Relaxed structures: I-42d ZnSnAs2(110) on I-42d CuInSe2(110)

1 cell of ZnSnAs2(110) on 1 of CuInSe2(110), with [1-11] along [1-11]; the film is strained by −0.8% and −1.1% in the plane and +0.7% along its normal. The learned potential PET-MAD placed the film on the substrate, for up to three pairs of terminations. DFT then relaxed up to 6 Å on each side of the interface, with the rest of the substrate held and the rest of the film rigid, and the same atoms of each slab alone.

The interface (22 As, 11 Cu, 11 In, 22 Se, 11 Sn and 11 Zn atoms), relaxed in r2SCAN+rVV10:
88
Lattice="7.1032 0 0 -2.3901 6.689 0 0 0 57.6" pbc="T T F"
Se 2.552 0.927 6.89
Se 4.715 4.078 7.057
Cu 2.667 3.074 7.778
In -1.908 6.515 7.761
Cu 3.309 0.126 8.999
Se 1.193 4.343 9.102
In 5.916 3.265 9.204
Se 5.732 0.689 9.335
Se 2.285 0.762 11.103
In 2.359 3.377 11.226
Cu 4.705 6.684 11.21
Se 4.801 4.273 11.361
Se 5.988 0.937 13.151
In 3.552 0 13.275
Cu -1.195 3.345 13.275
Se 1.099 4.08 13.398
Se 4.65 4.08 15.197
In 0 0 15.32
Cu 2.357 3.345 15.32
Se 2.436 0.937 15.444
Se 1.241 4.282 17.242
Cu 3.552 0 17.366
In -1.195 3.345 17.366
Se 5.845 0.735 17.49
Se 2.294 0.735 19.288
Cu 0 0 19.412
In 2.357 3.345 19.412
Se 4.793 4.282 19.535
Se 5.988 0.937 21.334
In 3.552 0 21.457
Cu -1.195 3.345 21.457
Se 1.099 4.08 21.581
Se 4.648 4.081 23.37
In 0.004 0 23.496
Cu 2.361 3.335 23.49
Se 2.439 0.935 23.631
Se 1.244 4.284 25.399
In -1.181 3.338 25.519
Cu 3.55 0.001 25.563
Se 5.851 0.737 25.662
Se 2.302 0.779 27.47
Cu -0.006 0.066 27.636
In 2.27 3.416 27.642
Se 4.741 4.328 27.637
As 5.947 0.991 29.457
Sn 3.522 0.082 29.698
Zn 5.819 3.41 29.709
As 1.011 4.189 29.76
As 4.548 4.215 31.625
Sn 6.983 0.13 31.694
Zn 2.235 3.467 31.738
As 2.32 1.034 31.812
As 1.118 4.378 33.707
Zn 3.445 0.124 33.793
Sn 5.789 3.462 33.794
As 5.765 0.864 33.887
As 2.208 0.867 35.772
Zn 6.991 0.119 35.869
Sn 2.239 3.465 35.873
As 4.675 4.373 35.97
As 5.873 1.026 37.855
Sn 3.435 0.121 37.954
Zn 5.795 3.461 37.953
As 1.01 4.213 38.053
As 4.564 4.212 39.938
Sn 6.985 0.12 40.038
Zn 2.244 3.464 40.035
As 2.318 1.029 40.136
As 1.126 4.371 42.021
Zn 3.438 0.117 42.118
Sn 5.791 3.466 42.12
As 5.756 0.869 42.219
As 2.208 0.867 44.103
Zn 6.991 0.119 44.201
Sn 2.239 3.465 44.205
As 4.675 4.373 44.302
As 5.889 1.021 46.172
Sn 3.444 0.129 46.275
Zn 5.803 3.454 46.257
As 1.023 4.211 46.408
As 4.517 4.188 48.232
Sn 7.004 0.098 48.378
As 2.322 1.061 48.44
Zn 2.162 3.521 48.52
Sn -0.929 3.292 50.005
Zn 1.343 6.529 49.973
As 5.91 0.8 50.65
As 1.284 4.245 50.716

The strained slab of I-42d ZnSnAs2(110) alone (22 As, 11 Sn and 11 Zn atoms), relaxed in r2SCAN+rVV10:
44
Lattice="7.1032 0 0 -2.3901 6.689 0 0 0 34.56" pbc="T T F"
As 1.194 4.092 6.582
As 5.996 0.906 6.669
Sn 1.347 6.494 7.312
Zn -0.92 3.257 7.358
Zn 2.17 3.542 8.803
Sn 7.028 0.103 8.935
As 4.55 4.189 8.872
As 2.334 1.089 9.065
As 1.131 4.357 10.909
Sn 5.792 3.45 11.045
Zn 3.462 0.113 11.051
As 5.784 0.851 11.124
As 2.214 0.869 13.01
Zn 6.997 0.121 13.108
Sn 2.244 3.466 13.111
As 4.681 4.375 13.208
As 5.879 1.028 15.094
Sn 3.44 0.123 15.192
Zn 5.8 3.463 15.191
As 1.016 4.215 15.291
As 4.57 4.213 17.176
Sn 6.991 0.122 17.277
Zn 2.25 3.465 17.274
As 2.324 1.03 17.374
As 1.132 4.372 19.26
Zn 3.444 0.118 19.357
Sn 5.797 3.468 19.358
As 5.762 0.87 19.457
As 2.214 0.869 21.342
Zn 6.997 0.121 21.439
Sn 2.244 3.466 21.443
As 4.681 4.375 21.54
As 5.895 1.022 23.411
Sn 3.449 0.13 23.514
Zn 5.809 3.456 23.496
As 1.029 4.213 23.646
As 4.523 4.189 25.47
Sn 7.009 0.1 25.617
As 2.328 1.063 25.678
Zn 2.167 3.522 25.758
Sn -0.923 3.294 27.243
Zn 1.349 6.53 27.211
As 5.915 0.802 27.889
As 1.29 4.246 27.954
